Relaxed structures from a DFT study of interstitial Cl at the 90° Shockley partial in Ge (Fd-3m)

They can include metastable forms and reference structures, such as a clean host or a free molecule. Learned potentials proposed many of the starting structures, and made any amorphous part.

The defect in the dipole's cell (ClGe576, charge -1), relaxed in r2SCAN:
577
Lattice="19.6782 -19.7375 0.0104 21.9969 19.7375 -0.0297 0 0 16.0607" pbc="T T T"
Ge 20.518 -16.854 0.021
Ge 22.796 -16.016 0.017
Ge 15.737 -13.571 0.008
Ge 22.7 -13.558 0.01
Ge 18.054 -12.739 0.012
Ge 24.978 -12.692 0.008
Ge 11.007 -10.303 0.011
Ge 18.021 -10.271 0.008
Ge 24.95 -10.25 0.004
Ge 20.343 -9.451 0.007
Ge 20.372 -6.988 0.008
Ge 27.27 -6.992 -0.005
Ge 15.729 -6.16 0.002
Ge 22.696 -6.165 0.004
Ge 29.577 -6.19 0.02
Ge 8.612 -6.144 0.007
Ge 36.327 -3.803 -0.013
Ge 15.83 -3.69 0.002
Ge 22.799 -3.703 0.006
Ge 29.613 -3.745 0.028
Ge 3.832 -2.876 0.023
Ge 18.202 -2.879 0.002
Ge 25.129 -2.88 -0.003
Ge 18.514 -0.426 0.009
Ge 1.149 0.418 0.045
Ge 20.847 0.416 -0.011
Ge 35.529 2.812 -0.007
Ge 7.676 2.919 -0.005
Ge 21.148 2.869 0
Ge 14.356 3.02 0.015
Ge 30.622 3.586 0.031
Ge 23.496 3.699 -0.002
Ge 37.833 3.698 -0.008
Ge 16.658 3.767 0.002
Ge 30.646 6.087 0.013
Ge 16.72 6.203 0.006
Ge 23.61 6.161 -0.003
Ge 32.999 6.928 -0.021
Ge 19.026 7.006 -0.002
Ge 25.953 6.97 -0.004
Ge 25.983 9.441 -0.004
Ge 12.16 9.461 -0.014
Ge 19.048 9.454 0.003
Ge 14.458 10.261 0.023
Ge 21.353 10.278 -0.005
Ge 28.316 10.261 0.007
Ge 21.318 12.734 -0.003
Ge 28.289 12.739 -0.005
Ge 16.724 13.503 -0.01
Ge 23.622 13.563 -0.009
Ge 23.528 16.024 -0.008
Ge 18.898 16.833 -0.012
Ge 3.508 -0.411 0.09
Ge 7.952 0.45 0.071
Ge 14.432 12.694 0.058
Ge 31.924 -2.976 0.168
Ge 13.92 0.643 0.273
Ge 32.481 -0.635 0.718
Ge 11.602 0.651 1.304
Ge 34.794 -0.635 1.747
Ge 11.044 3.003 1.841
Ge 12.196 -6.084 1.942
Ge 12.232 -3.578 1.874
Ge 24.324 0.404 1.939
Ge 8.719 7.069 1.938
Ge 17.049 -16.857 2.022
Ge 19.344 -16.017 2.025
Ge 19.236 -13.559 2.017
Ge 26.128 -13.526 1.999
Ge 14.504 -12.802 2.014
Ge 21.539 -12.732 2.015
Ge 14.5 -10.303 2.008
Ge 21.504 -10.275 2.011
Ge 28.379 -10.247 1.983
Ge 16.839 -9.466 2.018
Ge 30.692 -9.493 2.004
Ge 9.839 -9.439 2.02
Ge 23.807 -9.439 2.012
Ge 30.685 -7.075 2.011
Ge 16.872 -6.986 2.021
Ge 23.834 -6.987 2.011
Ge 9.843 -6.928 2.01
Ge 19.217 -6.172 2.017
Ge 26.144 -6.169 2.004
Ge 5.035 -3.686 2.035
Ge 19.321 -3.704 2.021
Ge 26.234 -3.715 2.006
Ge 35.223 -3.025 2.016
Ge 21.669 -2.877 2.01
Ge 28.547 -2.913 2.043
Ge 7.357 -2.825 2.043
Ge 14.674 -2.817 1.986
Ge 28.804 -0.45 1.963
Ge 21.954 -0.421 1.991
Ge 17.483 0.425 2.036
Ge 39.371 0.416 1.996
Ge 4.274 2.887 2.017
Ge 17.713 2.882 2.014
Ge 24.652 2.857 1.993
Ge 34.171 3.522 1.989
Ge 27.049 3.641 1.985
Ge 20.034 3.705 2.007
Ge 6.516 3.77 1.982
Ge 13.272 3.9 1.996
Ge 34.158 6.046 1.985
Ge 27.128 6.125 1.994
Ge 20.145 6.162 2.005
Ge 13.3 6.305 2.01
Ge 29.49 6.924 2.034
Ge 15.609 7.038 2.014
Ge 22.465 6.993 2.003
Ge 29.505 9.428 2.013
Ge 15.611 9.466 2.026
Ge 22.5 9.454 2.005
Ge 17.906 10.279 2.011
Ge 24.821 10.279 2
Ge 17.867 12.722 2.012
Ge 24.796 12.746 2.001
Ge 20.154 13.555 2.003
Ge 27.115 13.584 2.001
Ge 20.052 16.007 1.996
Ge 22.332 16.847 1.996
Ge 22.022 19.31 2.007
Ge 32.973 -6.282 2.109
Ge 15.172 -0.385 2.083
Ge 4.681 0.436 2.093
Ge 31.701 2.763 2.111
Ge 32.955 -3.86 2.172
Ge 7.092 -0.354 2.199
Ge 31.097 0.352 2.441
Ge 11.74 -0.356 3.607
Ge 35.758 0.346 3.842
Ge 11.13 -2.764 3.909
Ge 38.176 -0.437 3.948
Ge 27.655 0.378 3.937
Ge 9.892 3.856 3.863
Ge 9.876 6.279 3.922
Ge 20.519 -16.851 4.031
Ge 22.797 -16.009 4.031
Ge 15.726 -13.588 4.019
Ge 22.694 -13.559 4.022
Ge 18.047 -12.753 4.022
Ge 24.981 -12.727 4.016
Ge 11.005 -10.305 4.023
Ge 18.021 -10.286 4.02
Ge 24.941 -10.283 4.015
Ge 20.342 -9.462 4.019
Ge 27.233 -9.464 3.998
Ge 13.334 -9.432 4.007
Ge 20.375 -6.999 4.018
Ge 27.236 -7.037 4.01
Ge 13.349 -6.927 3.984
Ge 29.546 -6.304 4.015
Ge 22.694 -6.167 4.016
Ge 8.682 -6.053 4.027
Ge 15.71 -6.132 4.026
Ge 29.57 -3.898 4.029
Ge 22.797 -3.71 4.012
Ge 15.783 -3.65 4.034
Ge 8.671 -3.533 4.022
Ge 3.801 -2.887 4.032
Ge 18.176 -2.864 4.028
Ge 25.12 -2.886 4.008
Ge 3.481 -0.422 4.038
Ge 25.339 -0.428 3.983
Ge 1.155 0.424 4.014
Ge 20.855 0.416 4.029
Ge 28.16 2.811 4.033
Ge 35.483 2.82 3.974
Ge 14.292 2.909 3.981
Ge 21.155 2.87 4.01
Ge 7.628 3.017 4.015
Ge 16.604 3.714 4.017
Ge 23.501 3.698 3.995
Ge 37.809 3.679 3.989
Ge 16.698 6.167 4.02
Ge 23.619 6.165 4.003
Ge 32.998 6.921 4.004
Ge 19.009 6.982 4.012
Ge 25.964 6.98 3.997
Ge 12.163 7.073 4.015
Ge 19.038 9.432 4.012
Ge 12.155 9.491 4.023
Ge 26.001 9.46 4.001
Ge 14.469 10.246 4.045
Ge 21.34 10.27 4.012
Ge 28.337 10.305 4.006
Ge 21.306 12.728 4.011
Ge 28.336 12.798 4.001
Ge 16.72 13.522 4.03
Ge 23.609 13.553 4.006
Ge 23.504 16.011 4.002
Ge 18.901 16.847 4.005
Ge 36.333 -3.773 4.052
Ge 18.487 -0.41 4.084
Ge 14.033 0.447 4.062
Ge 30.61 3.573 4.149
Ge 30.641 6.08 4.076
Ge 14.45 12.666 4.083
Ge 31.798 -2.996 4.193
Ge 8.058 0.629 4.301
Ge 31.227 -0.643 4.747
Ge 10.364 0.642 5.344
Ge 28.897 -0.646 5.755
Ge 10.925 2.983 5.871
Ge 17.024 -16.865 6.033
Ge 19.326 -16.03 6.035
Ge 19.226 -13.569 6.033
Ge 26.127 -13.51 6.038
Ge 14.552 -12.746 6.027
Ge 21.53 -12.743 6.031
Ge 14.526 -10.266 6.013
Ge 21.493 -10.286 6.029
Ge 28.387 -10.257 6.001
Ge 23.796 -9.458 6.022
Ge 30.687 -9.46 6.038
Ge 9.835 -9.437 6.029
Ge 16.859 -9.449 6.025
Ge 16.888 -6.979 6.021
Ge 23.815 -7.011 6.025
Ge 30.681 -7.04 6.046
Ge 9.841 -6.934 6.03
Ge 19.229 -6.168 6.023
Ge 26.12 -6.206 6.018
Ge 12.191 -6.09 6.008
Ge 26.177 -3.77 6.021
Ge 5.018 -3.709 6.028
Ge 19.335 -3.707 6.022
Ge 12.219 -3.587 5.984
Ge 28.48 -3.026 6.011
Ge 21.681 -2.876 6.02
Ge 35.168 -2.918 6.037
Ge 7.319 -2.823 6.019
Ge 21.964 -0.423 6.026
Ge 34.883 -0.448 5.965
Ge 24.29 0.422 6.001
Ge 39.357 0.408 5.953
Ge 4.279 2.9 6.026
Ge 17.701 2.874 6.028
Ge 24.617 2.874 6.012
Ge 13.234 3.745 5.999
Ge 20.032 3.697 6.018
Ge 26.986 3.685 6.007
Ge 34.311 3.661 6.018
Ge 6.527 3.794 6.041
Ge 34.227 6.139 6.008
Ge 13.269 6.19 6.007
Ge 20.142 6.158 6.019
Ge 27.106 6.157 6.015
Ge 8.735 7.048 5.956
Ge 15.575 6.991 6.031
Ge 22.467 6.982 6.014
Ge 29.457 6.983 6.037
Ge 15.595 9.431 6.049
Ge 22.5 9.444 6.015
Ge 29.491 9.465 6.019
Ge 17.898 10.245 6.021
Ge 24.822 10.265 6.013
Ge 17.871 12.686 6.019
Ge 24.79 12.732 6.01
Ge 20.149 13.556 6.017
Ge 27.108 13.563 6.01
Ge 20.057 16.015 6.017
Ge 22.341 16.851 6.012
Ge 22.045 19.319 5.986
Ge 32.978 -6.261 6.093
Ge 14.629 -2.814 6.067
Ge 6.81 -0.384 6.126
Ge 4.509 0.433 6.066
Ge 17.312 0.43 6.095
Ge 31.98 2.804 6.143
Ge 32.949 -3.839 6.155
Ge 14.888 -0.345 6.202
Ge 32.602 0.386 6.471
Ge 10.231 -0.389 7.621
Ge 27.89 0.343 7.834
Ge 10.851 -2.802 7.916
Ge 25.48 -0.431 7.944
Ge 36.044 0.385 7.926
Ge 9.892 3.843 7.912
Ge 20.518 -16.854 8.041
Ge 22.796 -16.016 8.04
Ge 15.74 -13.566 8.042
Ge 22.7 -13.558 8.038
Ge 18.057 -12.737 8.042
Ge 24.978 -12.692 8.036
Ge 11.004 -10.287 8.038
Ge 18.023 -10.269 8.039
Ge 24.95 -10.25 8.033
Ge 13.345 -9.452 8.022
Ge 20.344 -9.45 8.036
Ge 27.251 -9.431 8.008
Ge 13.376 -6.965 7.999
Ge 20.372 -6.988 8.037
Ge 27.27 -6.992 8.025
Ge 15.73 -6.158 8.031
Ge 22.695 -6.165 8.033
Ge 29.579 -6.19 8.048
Ge 8.612 -6.144 8.038
Ge 36.324 -3.801 8.015
Ge 8.528 -3.667 8.028
Ge 15.831 -3.689 8.032
Ge 22.796 -3.703 8.032
Ge 18.202 -2.879 8.031
Ge 25.125 -2.88 8.023
Ge 18.513 -0.426 8.038
Ge 38.349 -0.431 8
Ge 20.845 0.417 8.017
Ge 28.18 2.813 7.968
Ge 35.531 2.831 8.026
Ge 7.676 2.918 8.025
Ge 21.147 2.869 8.03
Ge 14.357 3.02 8.047
Ge 30.576 3.625 8.037
Ge 23.493 3.7 8.027
Ge 37.838 3.703 8.028
Ge 16.659 3.766 8.034
Ge 30.639 6.115 8.021
Ge 16.721 6.202 8.038
Ge 23.609 6.161 8.027
Ge 9.867 6.265 7.965
Ge 12.165 7.039 8.009
Ge 19.027 7.005 8.029
Ge 25.951 6.972 8.029
Ge 32.996 6.951 8.008
Ge 25.982 9.442 8.026
Ge 12.16 9.46 8.018
Ge 19.049 9.453 8.033
Ge 21.353 10.278 8.023
Ge 28.315 10.263 8.037
Ge 21.318 12.734 8.021
Ge 28.289 12.74 8.025
Ge 16.723 13.504 8.016
Ge 23.622 13.563 8.019
Ge 23.528 16.024 8.018
Ge 18.895 16.836 8.023
Ge 29.615 -3.745 8.058
Ge 3.833 -2.876 8.05
Ge 3.506 -0.412 8.11
Ge 1.145 0.417 8.06
Ge 7.953 0.45 8.101
Ge 14.459 10.26 8.057
Ge 14.431 12.693 8.094
Ge 31.923 -2.959 8.193
Ge 13.922 0.643 8.305
Ge 32.495 -0.624 8.767
Ge 11.604 0.651 9.336
Ge 34.852 -0.633 9.784
Ge 12.232 -3.578 9.905
Ge 28.725 -0.498 9.95
Ge 11.043 3.003 9.872
Ge 19.356 -16.015 10.048
Ge 19.24 -13.557 10.047
Ge 26.127 -13.526 10.029
Ge 14.518 -12.779 10.047
Ge 21.54 -12.732 10.043
Ge 14.51 -10.288 10.039
Ge 21.503 -10.276 10.041
Ge 28.379 -10.246 10.013
Ge 16.846 -9.455 10.048
Ge 30.692 -9.49 10.034
Ge 23.804 -9.444 10.042
Ge 30.684 -7.072 10.043
Ge 23.825 -6.995 10.04
Ge 9.843 -6.928 10.041
Ge 19.22 -6.167 10.047
Ge 26.132 -6.182 10.033
Ge 12.197 -6.083 9.973
Ge 26.212 -3.735 10.034
Ge 35.229 -3.031 10.047
Ge 21.67 -2.875 10.039
Ge 14.676 -2.817 10.017
Ge 21.954 -0.42 10.018
Ge 24.322 0.404 9.966
Ge 39.393 0.417 10.029
Ge 4.269 2.887 10.044
Ge 17.717 2.88 10.046
Ge 24.651 2.857 10.021
Ge 27.046 3.638 10.015
Ge 34.163 3.566 9.996
Ge 20.038 3.704 10.041
Ge 6.513 3.77 10.01
Ge 13.272 3.9 10.028
Ge 27.129 6.122 10.023
Ge 34.175 6.077 10
Ge 20.146 6.161 10.037
Ge 13.3 6.305 10.042
Ge 15.609 7.038 10.046
Ge 22.467 6.992 10.034
Ge 8.718 7.07 9.967
Ge 29.506 9.426 10.042
Ge 22.501 9.454 10.034
Ge 17.906 10.281 10.04
Ge 24.822 10.279 10.032
Ge 17.867 12.723 10.039
Ge 24.796 12.746 10.031
Ge 20.158 13.549 10.029
Ge 27.116 13.582 10.033
Ge 20.062 15.996 10.022
Ge 22.337 16.847 10.022
Ge 22.034 19.311 10.026
Ge 17.068 -16.852 10.055
Ge 9.839 -9.438 10.054
Ge 16.876 -6.978 10.051
Ge 32.969 -6.268 10.14
Ge 5.035 -3.687 10.065
Ge 19.323 -3.701 10.05
Ge 28.516 -2.943 10.066
Ge 7.356 -2.826 10.073
Ge 15.175 -0.385 10.115
Ge 4.675 0.436 10.12
Ge 17.487 0.424 10.069
Ge 31.648 2.784 10.098
Ge 29.491 6.922 10.063
Ge 15.612 9.466 10.059
Ge 32.95 -3.843 10.204
Ge 7.088 -0.354 10.227
Ge 30.968 0.359 10.41
Ge 11.739 -0.356 11.638
Cl 33.233 1.231 11.812
Ge 11.129 -2.765 11.94
Ge 35.87 0.351 11.879
Ge 9.888 3.857 11.893
Ge 15.753 -13.562 12.048
Ge 24.98 -12.728 12.047
Ge 24.939 -10.285 12.045
Ge 20.35 -9.452 12.049
Ge 27.231 -9.466 12.028
Ge 13.334 -9.43 12.038
Ge 20.378 -6.993 12.049
Ge 27.23 -7.04 12.04
Ge 13.35 -6.925 12.015
Ge 29.539 -6.303 12.045
Ge 22.695 -6.165 12.047
Ge 22.796 -3.708 12.043
Ge 25.115 -2.886 12.039
Ge 38.248 -0.462 11.995
Ge 25.332 -0.427 12.013
Ge 1.155 0.422 12.045
Ge 27.644 0.363 11.961
Ge 35.547 2.839 11.968
Ge 14.293 2.909 12.012
Ge 21.162 2.869 12.044
Ge 7.624 3.018 12.045
Ge 16.605 3.712 12.048
Ge 23.511 3.695 12.032
Ge 37.855 3.715 12.019
Ge 23.623 6.163 12.035
Ge 9.875 6.28 11.952
Ge 33.004 6.917 12.03
Ge 19.009 6.983 12.043
Ge 25.969 6.976 12.029
Ge 12.162 7.076 12.045
Ge 19.038 9.434 12.042
Ge 26.003 9.457 12.033
Ge 21.342 10.268 12.043
Ge 28.341 10.295 12.041
Ge 21.308 12.725 12.041
Ge 28.337 12.792 12.035
Ge 23.609 13.554 12.037
Ge 23.505 16.011 12.032
Ge 18.933 16.83 12.037
Ge 20.52 -16.852 12.062
Ge 22.796 -16.01 12.062
Ge 22.693 -13.56 12.053
Ge 18.064 -12.732 12.052
Ge 11.007 -10.311 12.055
Ge 18.032 -10.27 12.05
Ge 8.682 -6.056 12.06
Ge 15.712 -6.131 12.057
Ge 29.562 -3.898 12.058
Ge 36.354 -3.771 12.08
Ge 15.786 -3.649 12.065
Ge 8.67 -3.534 12.054
Ge 3.802 -2.886 12.063
Ge 18.179 -2.864 12.06
Ge 3.481 -0.422 12.068
Ge 18.495 -0.41 12.117
Ge 14.033 0.446 12.093
Ge 20.866 0.415 12.064
Ge 28.16 2.801 12.059
Ge 30.643 6.073 12.105
Ge 16.698 6.166 12.051
Ge 12.155 9.495 12.053
Ge 14.467 10.253 12.074
Ge 14.451 12.676 12.111
Ge 16.725 13.525 12.059
Ge 31.784 -2.976 12.22
Ge 30.602 3.569 12.182
Ge 8.053 0.629 12.331
Ge 31.133 -0.634 12.76
Ge 10.361 0.642 13.373
Ge 28.854 -0.67 13.805
Ge 10.923 2.983 13.901
Ge 14.527 -10.266 14.043
Ge 28.387 -10.256 14.031
Ge 26.111 -6.216 14.049
Ge 12.19 -6.092 14.039
Ge 12.219 -3.589 14.015
Ge 28.459 -3.045 14.045
Ge 7.318 -2.822 14.05
Ge 34.913 -0.459 13.994
Ge 24.307 0.419 14.045
Ge 39.389 0.41 13.992
Ge 34.337 3.647 14.027
Ge 13.232 3.745 14.028
Ge 20.035 3.697 14.049
Ge 27.004 3.676 14.044
Ge 27.113 6.149 14.047
Ge 34.235 6.124 14.036
Ge 13.268 6.191 14.037
Ge 20.143 6.159 14.05
Ge 8.734 7.05 13.987
Ge 22.469 6.981 14.045
Ge 22.5 9.444 14.047
Ge 24.822 10.264 14.043
Ge 24.79 12.732 14.041
Ge 27.107 13.562 14.041
Ge 22.346 16.851 14.046
Ge 22.064 19.321 14.031
Ge 17.04 -16.862 14.063
Ge 19.336 -16.028 14.073
Ge 19.229 -13.568 14.064
Ge 26.126 -13.509 14.069
Ge 14.555 -12.744 14.053
Ge 21.531 -12.743 14.063
Ge 21.492 -10.287 14.061
Ge 23.794 -9.462 14.053
Ge 30.686 -9.456 14.068
Ge 9.838 -9.446 14.063
Ge 16.86 -9.447 14.055
Ge 16.889 -6.978 14.053
Ge 23.809 -7.017 14.056
Ge 30.68 -7.035 14.076
Ge 9.843 -6.94 14.063
Ge 19.23 -6.167 14.055
Ge 32.977 -6.248 14.121
Ge 26.162 -3.785 14.053
Ge 5.016 -3.71 14.059
Ge 19.338 -3.706 14.055
Ge 21.684 -2.876 14.053
Ge 35.187 -2.923 14.065
Ge 14.63 -2.815 14.098
Ge 21.976 -0.423 14.065
Ge 4.504 0.433 14.1
Ge 17.315 0.429 14.126
Ge 4.275 2.9 14.059
Ge 17.703 2.874 14.058
Ge 24.63 2.872 14.051
Ge 6.523 3.794 14.073
Ge 15.574 6.993 14.059
Ge 29.468 6.963 14.078
Ge 15.594 9.433 14.077
Ge 29.497 9.45 14.058
Ge 17.897 10.246 14.052
Ge 17.872 12.688 14.051
Ge 20.154 13.547 14.052
Ge 20.07 16.001 14.051
Ge 32.954 -3.823 14.175
Ge 6.806 -0.384 14.159
Ge 14.89 -0.346 14.233
Ge 31.997 2.777 14.174
Ge 32.592 0.349 14.484
Ge 10.229 -0.389 15.65
Ge 10.85 -2.802 15.946
Ge 27.921 0.342 15.892
Ge 9.891 3.844 15.941
Ge 27.251 -9.432 16.04
Ge 13.375 -6.968 16.03
Ge 25.503 -0.433 15.995
Ge 38.35 -0.434 16.023
Ge 36.041 0.37 15.976
Ge 28.206 2.811 16.014
Ge 9.867 6.265 15.996
Ge 12.165 7.04 16.039
Ge 13.344 -9.457 16.052
Ge 8.528 -3.667 16.058
